Relaxed structures from a DFT study of these cases:
- a 2-atom Ir cluster on bare GaN(10-10)
- a single Ir adatom on bare GaN(10-10)
- a 3-atom Ir cluster on bare GaN(10-10)
- a 4-atom Ir cluster on bare GaN(10-10)
- a 5-atom Ir cluster on bare GaN(10-10)
- a 6-atom Ir cluster on bare GaN(10-10)

They can include metastable forms and reference structures, such as a clean host or a free molecule. Learned potentials proposed many of the starting structures, and made any amorphous part.

A slab (Ga48Ir4N48, net moment 2 μB), relaxed in r2SCAN+rVV10 with the first 48 atoms held:
100
Lattice="10.8451 0 0 -4.9375 9.0948 0 0 0 27.6" pbc="T T F"
N 8.517 0.959 2
N 0.464 2.475 2
N 3.256 3.991 2
N 6.048 5.507 2
N -2.005 7.022 2
N 0.787 8.538 2
Ga 1.319 0.9 2.248
Ga 4.111 2.416 2.248
Ga 6.903 3.932 2.248
Ga -1.15 5.448 2.248
Ga 1.642 6.964 2.248
Ga 4.434 8.479 2.248
Ga 6.825 0.746 2.797
Ga -1.228 2.262 2.797
Ga 1.564 3.778 2.797
Ga 4.356 5.293 2.797
Ga -3.697 6.809 2.797
Ga -0.904 8.325 2.797
N 3.105 0.939 2.882
N 5.898 2.455 2.882
N -2.156 3.97 2.882
N 0.637 5.486 2.882
N 3.429 7.002 2.882
N -4.624 8.518 2.882
N 7.118 0.207 4.729
N -0.935 1.723 4.729
N 1.857 3.238 4.729
N 4.649 4.754 4.729
N -3.404 6.27 4.729
N -0.612 7.786 4.729
Ga -0.011 0.02 4.779
Ga 2.781 1.536 4.779
Ga 5.573 3.052 4.779
Ga -2.48 4.567 4.779
Ga 0.312 6.083 4.779
Ga 3.105 7.599 4.779
N 1.699 0.199 5.649
Ga 8.215 1.514 5.622
N 4.491 1.715 5.649
Ga 0.162 3.03 5.622
N 7.284 3.231 5.649
Ga 2.955 4.546 5.622
N -0.77 4.747 5.649
Ga 5.747 6.062 5.622
N 2.023 6.263 5.649
Ga -2.306 7.578 5.622
N 4.815 7.778 5.649
Ga 0.486 9.093 5.622
N 0.775 8.527 7.449
Ga 1.403 0.752 7.513
N 8.518 0.961 7.454
Ga 4.188 2.27 7.515
N 0.474 2.474 7.469
Ga 6.984 3.793 7.51
N 3.261 3.989 7.488
Ga -1.078 5.305 7.523
N 6.054 5.506 7.486
Ga 1.713 6.825 7.5
N -1.998 7.025 7.495
Ga 4.506 8.342 7.5
Ga 6.777 0.792 8.311
Ga 9.596 2.297 8.326
N 3.09 0.968 8.411
N 5.88 2.513 8.414
Ga 1.557 3.792 8.359
N 8.66 4 8.447
Ga 4.359 5.301 8.361
N 0.637 5.505 8.417
Ga -3.699 6.823 8.365
N 3.428 6.998 8.403
Ga -0.897 8.369 8.398
N 6.201 8.519 8.412
N 7.095 0.178 10.057
N -0.864 1.711 10.148
Ga 3.075 7.612 10.243
Ga 0.06 0.024 10.295
N 1.889 3.208 10.268
N 4.675 4.747 10.303
Ga 0.267 6.054 10.304
N 7.43 6.236 10.298
N -0.589 7.774 10.254
Ga 2.86 1.477 10.362
Ga 5.609 2.951 10.367
Ga 8.368 4.498 10.404
Ga 8.258 1.422 10.918
Ga 0.089 3.157 10.888
Ga 2.893 4.648 10.934
Ga -2.351 7.715 10.897
Ga 5.662 6.227 10.959
N 1.712 0.191 11.146
Ga 5.495 0.056 11.249
N 4.529 1.665 11.162
N -0.766 4.736 11.162
N 2.001 6.261 11.19
N 4.778 7.855 11.222
N 7.303 3.155 11.26
Ir 1.698 7.591 12.799
Ir 3.747 8.89 12.816
Ir 7.435 1.985 13.062
Ir 6.874 0.19 14.509

A slab (Ga48Ir4N48, net moment 4 μB), relaxed in PBEsol with the first 48 atoms held:
100
Lattice="10.8451 0 0 -4.9375 9.0948 0 0 0 27.6" pbc="T T F"
N 8.517 0.959 2
N 0.464 2.475 2
N 3.256 3.991 2
N 6.048 5.507 2
N -2.005 7.022 2
N 0.787 8.538 2
Ga 1.319 0.9 2.248
Ga 4.111 2.416 2.248
Ga 6.903 3.932 2.248
Ga -1.15 5.448 2.248
Ga 1.642 6.964 2.248
Ga 4.434 8.479 2.248
Ga 6.825 0.746 2.797
Ga -1.228 2.262 2.797
Ga 1.564 3.778 2.797
Ga 4.356 5.293 2.797
Ga -3.697 6.809 2.797
Ga -0.904 8.325 2.797
N 3.105 0.939 2.882
N 5.898 2.455 2.882
N -2.156 3.97 2.882
N 0.637 5.486 2.882
N 3.429 7.002 2.882
N -4.624 8.518 2.882
N 7.118 0.207 4.729
N -0.935 1.723 4.729
N 1.857 3.238 4.729
N 4.649 4.754 4.729
N -3.404 6.27 4.729
N -0.612 7.786 4.729
Ga -0.011 0.02 4.779
Ga 2.781 1.536 4.779
Ga 5.573 3.052 4.779
Ga -2.48 4.567 4.779
Ga 0.312 6.083 4.779
Ga 3.105 7.599 4.779
N 1.699 0.199 5.649
Ga 8.215 1.514 5.622
N 4.491 1.715 5.649
Ga 0.162 3.03 5.622
N 7.284 3.231 5.649
Ga 2.955 4.546 5.622
N -0.77 4.747 5.649
Ga 5.747 6.062 5.622
N 2.023 6.263 5.649
Ga -2.306 7.578 5.622
N 4.815 7.778 5.649
Ga 0.486 9.093 5.622
N -2.008 7.024 7.447
Ga 1.396 0.76 7.513
N 8.491 0.944 7.495
Ga 4.2 2.279 7.518
N 0.463 2.477 7.492
Ga 6.963 3.791 7.496
N 3.281 4.004 7.497
Ga -1.076 5.323 7.487
N 6.044 5.507 7.477
Ga 1.725 6.832 7.507
Ga 4.498 8.329 7.518
N 0.793 8.542 7.474
Ga -0.941 8.377 8.344
Ga 6.791 0.743 8.428
N 3.086 0.993 8.402
Ga 9.603 2.248 8.356
Ga 1.579 3.785 8.357
N 8.688 3.963 8.369
Ga 4.374 5.329 8.423
N 0.639 5.485 8.4
Ga -3.724 6.876 8.352
N 6.184 8.568 8.398
N 5.907 2.483 8.457
N 3.4 7.016 8.458
N -3.388 6.298 10.131
N -0.622 7.779 10.111
Ga 8.338 4.612 10.158
Ga 0.302 6.12 10.221
N 7.129 0.172 10.325
N 9.911 1.666 10.283
N 1.894 3.206 10.285
N 4.677 4.721 10.312
Ga 2.847 1.426 10.365
Ga 5.515 2.96 10.357
Ga 3.215 7.586 10.377
Ga 5.949 8.989 10.364
Ga 0.127 3.084 10.907
Ga 8.153 1.598 10.985
Ga 2.919 4.649 10.961
N -0.784 4.713 11.079
Ga -2.301 7.638 11.129
N 1.707 0.177 11.153
N 4.529 1.631 11.21
Ga 5.855 6.071 11.241
N 4.879 7.684 11.204
Ga 0.399 9.02 11.236
N 7.305 3.287 11.253
N 2.006 6.263 11.267
Ir -1.497 5.759 12.671
Ir 7.288 4.559 12.752
Ir 0.844 7.02 12.753
Ir -1.187 7.962 13.56

A slab (Ga48Ir4N48, net moment 4 μB), relaxed in rev-vdW-DF2 with the first 48 atoms held:
100
Lattice="10.8451 0 0 -4.9375 9.0948 0 0 0 27.6" pbc="T T F"
N 8.517 0.959 2
N 0.464 2.475 2
N 3.256 3.991 2
N 6.048 5.507 2
N -2.005 7.022 2
N 0.787 8.538 2
Ga 1.319 0.9 2.248
Ga 4.111 2.416 2.248
Ga 6.903 3.932 2.248
Ga -1.15 5.448 2.248
Ga 1.642 6.964 2.248
Ga 4.434 8.479 2.248
Ga 6.825 0.746 2.797
Ga -1.228 2.262 2.797
Ga 1.564 3.778 2.797
Ga 4.356 5.293 2.797
Ga -3.697 6.809 2.797
Ga -0.904 8.325 2.797
N 3.105 0.939 2.882
N 5.898 2.455 2.882
N -2.156 3.97 2.882
N 0.637 5.486 2.882
N 3.429 7.002 2.882
N -4.624 8.518 2.882
N 7.118 0.207 4.729
N -0.935 1.723 4.729
N 1.857 3.238 4.729
N 4.649 4.754 4.729
N -3.404 6.27 4.729
N -0.612 7.786 4.729
Ga -0.011 0.02 4.779
Ga 2.781 1.536 4.779
Ga 5.573 3.052 4.779
Ga -2.48 4.567 4.779
Ga 0.312 6.083 4.779
Ga 3.105 7.599 4.779
N 1.699 0.199 5.649
Ga 8.215 1.514 5.622
N 4.491 1.715 5.649
Ga 0.162 3.03 5.622
N 7.284 3.231 5.649
Ga 2.955 4.546 5.622
N -0.77 4.747 5.649
Ga 5.747 6.062 5.622
N 2.023 6.263 5.649
Ga -2.306 7.578 5.622
N 4.815 7.778 5.649
Ga 0.486 9.093 5.622
Ga 1.399 0.756 7.532
N 8.492 0.945 7.509
Ga 4.201 2.275 7.536
N 0.464 2.477 7.505
Ga 6.964 3.788 7.513
N 3.28 4.004 7.511
Ga -1.075 5.32 7.503
N 6.044 5.508 7.493
Ga 1.727 6.829 7.525
N -2.009 7.026 7.466
Ga 4.501 8.326 7.536
N 0.791 8.542 7.49
N 3.087 0.992 8.441
Ga 9.606 2.245 8.389
Ga 1.579 3.781 8.391
N 8.688 3.964 8.404
N 0.637 5.486 8.434
Ga -3.721 6.869 8.392
Ga -0.937 8.37 8.386
N 6.185 8.566 8.437
Ga 6.795 0.741 8.459
N 5.906 2.483 8.492
Ga 4.374 5.325 8.455
N 3.4 7.017 8.494
Ga -2.501 4.605 10.205
N -3.391 6.292 10.188
N -0.62 7.781 10.173
N 9.911 1.669 10.327
N 1.892 3.208 10.331
Ga 0.305 6.114 10.268
N 7.126 0.173 10.367
Ga 2.847 1.428 10.418
Ga 5.519 2.961 10.404
N 4.678 4.727 10.356
Ga 3.211 7.583 10.426
Ga 5.949 8.991 10.416
Ga 0.132 3.077 10.998
Ga 2.927 4.637 11.049
Ga 8.162 1.582 11.073
N 1.705 0.18 11.227
N -0.787 4.719 11.156
Ga -2.3 7.631 11.209
N 4.527 1.644 11.284
N 7.312 3.289 11.323
Ga 5.851 6.07 11.322
N 1.997 6.261 11.336
N 4.87 7.695 11.279
Ga 0.406 9.025 11.312
Ir -1.5 5.757 12.777
Ir 7.27 4.542 12.852
Ir 0.868 7.037 12.86
Ir -1.179 7.971 13.685

A slab (Ga48Ir4N48, net moment 2 μB), relaxed in PBEsol with the first 48 atoms held:
100
Lattice="10.8451 0 0 -4.9375 9.0948 0 0 0 27.6" pbc="T T F"
N 8.517 0.959 2
N 0.464 2.475 2
N 3.256 3.991 2
N 6.048 5.507 2
N -2.005 7.022 2
N 0.787 8.538 2
Ga 1.319 0.9 2.248
Ga 4.111 2.416 2.248
Ga 6.903 3.932 2.248
Ga -1.15 5.448 2.248
Ga 1.642 6.964 2.248
Ga 4.434 8.479 2.248
Ga 6.825 0.746 2.797
Ga -1.228 2.262 2.797
Ga 1.564 3.778 2.797
Ga 4.356 5.293 2.797
Ga -3.697 6.809 2.797
Ga -0.904 8.325 2.797
N 3.105 0.939 2.882
N 5.898 2.455 2.882
N -2.156 3.97 2.882
N 0.637 5.486 2.882
N 3.429 7.002 2.882
N -4.624 8.518 2.882
N 7.118 0.207 4.729
N -0.935 1.723 4.729
N 1.857 3.238 4.729
N 4.649 4.754 4.729
N -3.404 6.27 4.729
N -0.612 7.786 4.729
Ga -0.011 0.02 4.779
Ga 2.781 1.536 4.779
Ga 5.573 3.052 4.779
Ga -2.48 4.567 4.779
Ga 0.312 6.083 4.779
Ga 3.105 7.599 4.779
N 1.699 0.199 5.649
Ga 8.215 1.514 5.622
N 4.491 1.715 5.649
Ga 0.162 3.03 5.622
N 7.284 3.231 5.649
Ga 2.955 4.546 5.622
N -0.77 4.747 5.649
Ga 5.747 6.062 5.622
N 2.023 6.263 5.649
Ga -2.306 7.578 5.622
N 4.815 7.778 5.649
Ga 0.486 9.093 5.622
N 0.773 8.526 7.449
Ga 1.403 0.751 7.516
N 8.518 0.961 7.455
Ga 4.187 2.272 7.519
N 0.476 2.476 7.47
Ga 6.984 3.794 7.513
N 3.261 3.991 7.492
Ga -1.079 5.305 7.529
N 6.054 5.507 7.489
Ga 1.714 6.825 7.504
N -1.997 7.027 7.499
Ga 4.504 8.341 7.505
Ga 6.775 0.793 8.31
Ga -1.247 2.299 8.329
N 3.09 0.968 8.418
N 5.879 2.515 8.423
Ga 1.558 3.792 8.368
Ga 4.36 5.3 8.373
N 0.638 5.506 8.428
Ga -3.699 6.821 8.375
N 3.427 6.998 8.416
Ga -0.896 8.369 8.408
N 6.2 8.517 8.42
N 8.658 4 8.459
N 7.092 0.179 10.057
N -0.857 1.712 10.15
Ga 0.066 0.025 10.303
N 1.891 3.206 10.278
N 4.678 4.747 10.318
Ga 0.263 6.056 10.315
N 7.431 6.234 10.311
Ga 3.072 7.613 10.261
N -0.581 7.781 10.269
Ga 2.862 1.475 10.371
Ga 5.611 2.948 10.379
Ga 8.365 4.492 10.423
Ga 8.267 1.415 10.915
Ga 0.087 3.164 10.894
Ga -2.349 7.719 10.902
Ga 2.894 4.644 10.955
Ga 5.662 6.23 10.981
N 1.712 0.193 11.167
N 4.524 1.672 11.185
N -0.769 4.741 11.185
N 1.995 6.26 11.228
Ga 5.505 0.066 11.274
N 7.298 3.15 11.304
N 4.777 7.864 11.257
Ir 1.702 7.576 12.803
Ir 3.736 8.868 12.804
Ir 7.404 1.938 13.046
Ir 6.885 0.162 14.521

A slab (Ga48Ir4N48, net moment 2 μB), relaxed in rev-vdW-DF2 with the first 48 atoms held:
100
Lattice="10.8451 0 0 -4.9375 9.0948 0 0 0 27.6" pbc="T T F"
N 8.517 0.959 2
N 0.464 2.475 2
N 3.256 3.991 2
N 6.048 5.507 2
N -2.005 7.022 2
N 0.787 8.538 2
Ga 1.319 0.9 2.248
Ga 4.111 2.416 2.248
Ga 6.903 3.932 2.248
Ga -1.15 5.448 2.248
Ga 1.642 6.964 2.248
Ga 4.434 8.479 2.248
Ga 6.825 0.746 2.797
Ga -1.228 2.262 2.797
Ga 1.564 3.778 2.797
Ga 4.356 5.293 2.797
Ga -3.697 6.809 2.797
Ga -0.904 8.325 2.797
N 3.105 0.939 2.882
N 5.898 2.455 2.882
N -2.156 3.97 2.882
N 0.637 5.486 2.882
N 3.429 7.002 2.882
N -4.624 8.518 2.882
N 7.118 0.207 4.729
N -0.935 1.723 4.729
N 1.857 3.238 4.729
N 4.649 4.754 4.729
N -3.404 6.27 4.729
N -0.612 7.786 4.729
Ga -0.011 0.02 4.779
Ga 2.781 1.536 4.779
Ga 5.573 3.052 4.779
Ga -2.48 4.567 4.779
Ga 0.312 6.083 4.779
Ga 3.105 7.599 4.779
N 1.699 0.199 5.649
Ga 8.215 1.514 5.622
N 4.491 1.715 5.649
Ga 0.162 3.03 5.622
N 7.284 3.231 5.649
Ga 2.955 4.546 5.622
N -0.77 4.747 5.649
Ga 5.747 6.062 5.622
N 2.023 6.263 5.649
Ga -2.306 7.578 5.622
N 4.815 7.778 5.649
Ga 0.486 9.093 5.622
Ga 1.405 0.75 7.534
N 8.516 0.962 7.472
Ga 4.19 2.268 7.537
N 0.474 2.477 7.486
Ga 6.986 3.79 7.532
N 3.26 3.991 7.507
Ga -1.078 5.303 7.546
N 6.053 5.508 7.504
Ga 1.714 6.822 7.521
N -1.999 7.027 7.513
Ga 4.507 8.34 7.522
N 0.773 8.528 7.467
Ga 6.779 0.786 8.353
Ga -1.246 2.295 8.366
Ga 1.559 3.789 8.403
Ga 4.361 5.296 8.406
Ga -3.698 6.818 8.409
N 3.427 6.999 8.446
Ga -0.896 8.364 8.44
N 3.089 0.969 8.457
N 5.88 2.513 8.462
N 8.659 4.002 8.496
N 0.636 5.507 8.464
N 6.201 8.519 8.456
N 7.091 0.176 10.116
N -0.863 1.712 10.2
N 1.888 3.208 10.326
Ga 3.076 7.604 10.302
N -0.582 7.781 10.313
Ga 0.065 0.02 10.353
Ga 2.861 1.476 10.425
Ga 5.611 2.949 10.431
N 4.676 4.747 10.363
Ga 0.27 6.053 10.366
N 7.43 6.236 10.357
Ga 8.368 4.495 10.474
Ga 8.263 1.412 10.997
Ga 0.089 3.152 10.986
Ga 2.899 4.635 11.045
Ga -2.345 7.713 10.99
Ga 5.668 6.218 11.069
N 1.708 0.197 11.244
Ga 5.498 0.056 11.346
N 4.523 1.675 11.261
N -0.767 4.745 11.26
N 1.999 6.268 11.298
N 4.771 7.862 11.319
N 7.297 3.159 11.369
Ir 1.703 7.583 12.906
Ir 3.758 8.878 12.912
Ir 7.432 1.974 13.154
Ir 6.889 0.188 14.639

A slab (Ga48Ir5N48, net moment 3 μB), relaxed in r2SCAN+rVV10 with the first 48 atoms held:
101
Lattice="10.8451 0 0 -4.9375 9.0948 0 0 0 27.6" pbc="T T F"
N 8.517 0.959 2
N 0.464 2.475 2
N 3.256 3.991 2
N 6.048 5.507 2
N -2.005 7.022 2
N 0.787 8.538 2
Ga 1.319 0.9 2.248
Ga 4.111 2.416 2.248
Ga 6.903 3.932 2.248
Ga -1.15 5.448 2.248
Ga 1.642 6.964 2.248
Ga 4.434 8.479 2.248
Ga 6.825 0.746 2.797
Ga -1.228 2.262 2.797
Ga 1.564 3.778 2.797
Ga 4.356 5.293 2.797
Ga -3.697 6.809 2.797
Ga -0.904 8.325 2.797
N 3.105 0.939 2.882
N 5.898 2.455 2.882
N -2.156 3.97 2.882
N 0.637 5.486 2.882
N 3.429 7.002 2.882
N -4.624 8.518 2.882
N 7.118 0.207 4.729
N -0.935 1.723 4.729
N 1.857 3.238 4.729
N 4.649 4.754 4.729
N -3.404 6.27 4.729
N -0.612 7.786 4.729
Ga -0.011 0.02 4.779
Ga 2.781 1.536 4.779
Ga 5.573 3.052 4.779
Ga -2.48 4.567 4.779
Ga 0.312 6.083 4.779
Ga 3.105 7.599 4.779
N 1.699 0.199 5.649
Ga 8.215 1.514 5.622
N 4.491 1.715 5.649
Ga 0.162 3.03 5.622
N 7.284 3.231 5.649
Ga 2.955 4.546 5.622
N -0.77 4.747 5.649
Ga 5.747 6.062 5.622
N 2.023 6.263 5.649
Ga -2.306 7.578 5.622
N 4.815 7.778 5.649
Ga 0.486 9.093 5.622
Ga 1.39 0.756 7.506
N 8.516 0.968 7.509
Ga 4.193 2.277 7.506
N 0.455 2.467 7.466
Ga 6.971 3.792 7.507
N 3.268 3.994 7.466
Ga -1.097 5.312 7.472
N 6.041 5.513 7.509
Ga 1.727 6.845 7.472
N -2.011 7.024 7.479
Ga 4.515 8.346 7.507
N 0.789 8.544 7.479
Ga 1.563 3.78 8.339
N 0.632 5.494 8.312
Ga 6.789 0.778 8.392
N 3.093 0.961 8.368
Ga -1.21 2.286 8.409
N 5.882 2.492 8.417
N -2.156 3.995 8.405
Ga 4.327 5.292 8.409
Ga -3.704 6.857 8.392
N 3.408 7.016 8.405
Ga -0.928 8.369 8.375
N 6.198 8.551 8.417
N 1.887 3.183 10.122
Ga 0.297 6.113 10.075
N -0.606 7.776 10.201
N 7.117 0.192 10.274
Ga 2.82 1.464 10.281
N -0.881 1.721 10.324
Ga 8.289 4.529 10.252
N 4.622 4.708 10.324
N -3.391 6.262 10.274
Ga 3.178 7.643 10.252
Ga 5.585 2.995 10.356
Ga -4.907 9.074 10.357
Ga 8.162 1.646 10.905
Ga 5.666 6.178 10.905
N -0.739 4.706 10.992
N 2.04 6.214 10.992
N 1.717 0.198 11.122
N 4.483 1.7 11.122
Ga 5.358 0.052 11.181
Ga 0.306 2.995 11.194
N 7.295 3.228 11.156
Ga 2.906 4.406 11.194
Ga -2.316 7.661 11.181
N 4.811 7.767 11.156
Ir -0.583 5.244 12.808
Ir 1.503 6.377 12.808
Ir 1.511 3.874 13.251
Ir -1.653 7.191 13.544
Ir 0.453 8.335 13.544

A slab (Ga48Ir5N48, net moment 3 μB), relaxed in r2SCAN+rVV10 with the first 48 atoms held:
101
Lattice="10.8451 0 0 -4.9375 9.0948 0 0 0 27.6" pbc="T T F"
N 8.517 0.959 2
N 0.464 2.475 2
N 3.256 3.991 2
N 6.048 5.507 2
N -2.005 7.022 2
N 0.787 8.538 2
Ga 1.319 0.9 2.248
Ga 4.111 2.416 2.248
Ga 6.903 3.932 2.248
Ga -1.15 5.448 2.248
Ga 1.642 6.964 2.248
Ga 4.434 8.479 2.248
Ga 6.825 0.746 2.797
Ga -1.228 2.262 2.797
Ga 1.564 3.778 2.797
Ga 4.356 5.293 2.797
Ga -3.697 6.809 2.797
Ga -0.904 8.325 2.797
N 3.105 0.939 2.882
N 5.898 2.455 2.882
N -2.156 3.97 2.882
N 0.637 5.486 2.882
N 3.429 7.002 2.882
N -4.624 8.518 2.882
N 7.118 0.207 4.729
N -0.935 1.723 4.729
N 1.857 3.238 4.729
N 4.649 4.754 4.729
N -3.404 6.27 4.729
N -0.612 7.786 4.729
Ga -0.011 0.02 4.779
Ga 2.781 1.536 4.779
Ga 5.573 3.052 4.779
Ga -2.48 4.567 4.779
Ga 0.312 6.083 4.779
Ga 3.105 7.599 4.779
N 1.699 0.199 5.649
Ga 8.215 1.514 5.622
N 4.491 1.715 5.649
Ga 0.162 3.03 5.622
N 7.284 3.231 5.649
Ga 2.955 4.546 5.622
N -0.77 4.747 5.649
Ga 5.747 6.062 5.622
N 2.023 6.263 5.649
Ga -2.306 7.578 5.622
N 4.815 7.778 5.649
Ga 0.486 9.093 5.622
Ga 1.366 0.761 7.481
N 8.524 0.951 7.478
Ga 4.192 2.288 7.477
N 0.463 2.487 7.492
Ga 6.98 3.806 7.5
N 3.262 3.993 7.477
Ga -1.069 5.305 7.514
N 6.041 5.52 7.504
Ga 1.721 6.833 7.501
N -2.009 7.013 7.466
Ga 4.508 8.323 7.526
N 0.791 8.54 7.454
N 3.086 0.952 8.324
Ga -0.913 8.338 8.343
Ga 6.809 0.752 8.361
Ga 9.593 2.29 8.361
N 5.882 2.471 8.382
Ga 1.57 3.829 8.381
N 8.671 3.996 8.409
Ga 4.321 5.313 8.405
N 0.643 5.522 8.409
Ga -3.684 6.837 8.399
N 3.396 7.017 8.446
N -4.63 8.546 8.434
Ga 2.755 1.521 10.122
N -0.573 7.782 10.134
N 7.148 0.157 10.199
Ga 5.625 3.083 10.238
N 1.876 3.235 10.235
N 9.908 1.686 10.275
Ga 8.379 4.529 10.345
N 4.634 4.748 10.272
Ga 0.338 6.051 10.301
N -3.361 6.263 10.29
Ga 5.856 9.057 10.327
Ga 3.13 7.529 10.367
Ga 8.109 1.617 10.915
Ga 0.1 3.163 10.872
Ga 5.694 6.179 10.907
N 4.469 1.708 10.967
N 1.716 0.183 11.087
N 7.269 3.217 11.135
N -0.756 4.74 11.104
Ga 0.508 9.087 11.121
Ga -2.178 7.527 11.172
N 4.818 7.752 11.178
Ga 3.032 4.388 11.435
N 2.037 6.199 11.362
Ir 3.964 2.211 12.801
Ir 1.068 7.263 12.784
Ir 2.329 0.517 12.91
Ir -1.171 7.837 13.46
Ir 5.637 0.501 13.565

A slab (Ga48Ir5N48, net moment 3 μB), relaxed in r2SCAN+rVV10 with the first 48 atoms held:
101
Lattice="10.8451 0 0 -4.9375 9.0948 0 0 0 27.6" pbc="T T F"
N 8.517 0.959 2
N 0.464 2.475 2
N 3.256 3.991 2
N 6.048 5.507 2
N -2.005 7.022 2
N 0.787 8.538 2
Ga 1.319 0.9 2.248
Ga 4.111 2.416 2.248
Ga 6.903 3.932 2.248
Ga -1.15 5.448 2.248
Ga 1.642 6.964 2.248
Ga 4.434 8.479 2.248
Ga 6.825 0.746 2.797
Ga -1.228 2.262 2.797
Ga 1.564 3.778 2.797
Ga 4.356 5.293 2.797
Ga -3.697 6.809 2.797
Ga -0.904 8.325 2.797
N 3.105 0.939 2.882
N 5.898 2.455 2.882
N -2.156 3.97 2.882
N 0.637 5.486 2.882
N 3.429 7.002 2.882
N -4.624 8.518 2.882
N 7.118 0.207 4.729
N -0.935 1.723 4.729
N 1.857 3.238 4.729
N 4.649 4.754 4.729
N -3.404 6.27 4.729
N -0.612 7.786 4.729
Ga -0.011 0.02 4.779
Ga 2.781 1.536 4.779
Ga 5.573 3.052 4.779
Ga -2.48 4.567 4.779
Ga 0.312 6.083 4.779
Ga 3.105 7.599 4.779
N 1.699 0.199 5.649
Ga 8.215 1.514 5.622
N 4.491 1.715 5.649
Ga 0.162 3.03 5.622
N 7.284 3.231 5.649
Ga 2.955 4.546 5.622
N -0.77 4.747 5.649
Ga 5.747 6.062 5.622
N 2.023 6.263 5.649
Ga -2.306 7.578 5.622
N 4.815 7.778 5.649
Ga 0.486 9.093 5.622
Ga 1.39 0.752 7.528
N 8.527 0.965 7.482
Ga 4.173 2.281 7.496
N 0.475 2.482 7.497
Ga 6.983 3.807 7.496
N 3.246 3.985 7.455
Ga -1.065 5.307 7.528
N 6.059 5.511 7.455
Ga 1.7 6.812 7.49
N -2.017 7.017 7.496
Ga 4.53 8.349 7.49
N 0.776 8.533 7.482
Ga 6.813 0.768 8.326
Ga 4.337 5.33 8.329
N 3.41 7.037 8.313
N 3.104 0.962 8.427
Ga -1.227 2.285 8.369
N 5.894 2.46 8.378
Ga 1.575 3.824 8.402
N 8.67 3.983 8.427
N 0.63 5.525 8.446
Ga 7.104 6.825 8.402
Ga -0.924 8.337 8.37
N 6.191 8.544 8.446
N 4.663 4.73 10.078
N 7.122 0.201 10.23
Ga 5.563 3.07 10.209
Ga 3.131 7.552 10.166
Ga 2.733 1.504 10.316
N 9.926 1.687 10.287
N 1.881 3.237 10.269
Ga -2.428 4.591 10.316
N 7.429 6.249 10.268
N -0.59 7.752 10.286
Ga 0.396 6.042 10.406
Ga 5.885 9.022 10.406
Ga 5.371 0.094 10.927
Ga 8.165 1.612 10.927
Ga 0.115 3.168 10.915
Ga -2.395 7.694 10.915
N 2.127 6.289 11.144
N 4.736 7.703 11.144
N 1.692 0.185 11.161
N 4.485 1.708 11.188
N 7.29 3.233 11.189
Ga 3.059 4.556 11.216
N -0.755 4.744 11.16
Ga 5.682 5.982 11.219
Ir 4.247 3.001 12.797
Ir 6.337 4.14 12.797
Ir 3.709 6.47 12.771
Ir 3.346 4.59 14.297
Ir 5.486 5.756 14.3

A slab (Ga48Ir5N48, net moment 3 μB), relaxed in PBEsol with the first 48 atoms held:
101
Lattice="10.8451 0 0 -4.9375 9.0948 0 0 0 27.6" pbc="T T F"
N 8.517 0.959 2
N 0.464 2.475 2
N 3.256 3.991 2
N 6.048 5.507 2
N -2.005 7.022 2
N 0.787 8.538 2
Ga 1.319 0.9 2.248
Ga 4.111 2.416 2.248
Ga 6.903 3.932 2.248
Ga -1.15 5.448 2.248
Ga 1.642 6.964 2.248
Ga 4.434 8.479 2.248
Ga 6.825 0.746 2.797
Ga -1.228 2.262 2.797
Ga 1.564 3.778 2.797
Ga 4.356 5.293 2.797
Ga -3.697 6.809 2.797
Ga -0.904 8.325 2.797
N 3.105 0.939 2.882
N 5.898 2.455 2.882
N -2.156 3.97 2.882
N 0.637 5.486 2.882
N 3.429 7.002 2.882
N -4.624 8.518 2.882
N 7.118 0.207 4.729
N -0.935 1.723 4.729
N 1.857 3.238 4.729
N 4.649 4.754 4.729
N -3.404 6.27 4.729
N -0.612 7.786 4.729
Ga -0.011 0.02 4.779
Ga 2.781 1.536 4.779
Ga 5.573 3.052 4.779
Ga -2.48 4.567 4.779
Ga 0.312 6.083 4.779
Ga 3.105 7.599 4.779
N 1.699 0.199 5.649
Ga 8.215 1.514 5.622
N 4.491 1.715 5.649
Ga 0.162 3.03 5.622
N 7.284 3.231 5.649
Ga 2.955 4.546 5.622
N -0.77 4.747 5.649
Ga 5.747 6.062 5.622
N 2.023 6.263 5.649
Ga -2.306 7.578 5.622
N 4.815 7.778 5.649
Ga 0.486 9.093 5.622
Ga 1.391 0.757 7.509
N 8.515 0.969 7.513
Ga 4.192 2.278 7.509
N 0.455 2.468 7.47
Ga 6.97 3.792 7.51
N 3.267 3.995 7.47
Ga -1.097 5.313 7.475
N 6.041 5.513 7.513
Ga 1.727 6.846 7.475
N -2.011 7.026 7.482
Ga 4.515 8.347 7.51
N 0.788 8.545 7.482
Ga 1.564 3.779 8.35
N 0.633 5.494 8.319
Ga 6.789 0.778 8.401
N 3.092 0.963 8.378
Ga -1.21 2.285 8.419
N 5.881 2.492 8.424
N -2.157 3.996 8.411
Ga 4.327 5.291 8.419
Ga -3.704 6.857 8.401
N 3.408 7.017 8.411
Ga -0.928 8.369 8.385
N 6.199 8.552 8.424
N 1.888 3.182 10.138
Ga 0.296 6.114 10.085
N -0.608 7.778 10.214
N 7.114 0.19 10.284
Ga 2.821 1.463 10.294
N -0.879 1.721 10.335
Ga 8.285 4.527 10.259
N 4.62 4.706 10.335
N -3.388 6.264 10.284
Ga 3.182 7.645 10.259
Ga 5.585 2.994 10.365
Ga -4.906 9.074 10.365
Ga 8.16 1.649 10.911
Ga 5.664 6.181 10.911
N -0.743 4.705 11.004
N 2.043 6.218 11.004
N 1.717 0.199 11.14
N 4.482 1.7 11.14
Ga 5.359 0.05 11.202
Ga 0.306 2.994 11.218
N 7.292 3.23 11.172
Ga 2.907 4.406 11.219
Ga -2.314 7.659 11.202
N 4.811 7.771 11.172
Ir -0.586 5.255 12.81
Ir 1.496 6.385 12.81
Ir 1.497 3.901 13.269
Ir -1.649 7.184 13.567
Ir 0.458 8.328 13.567
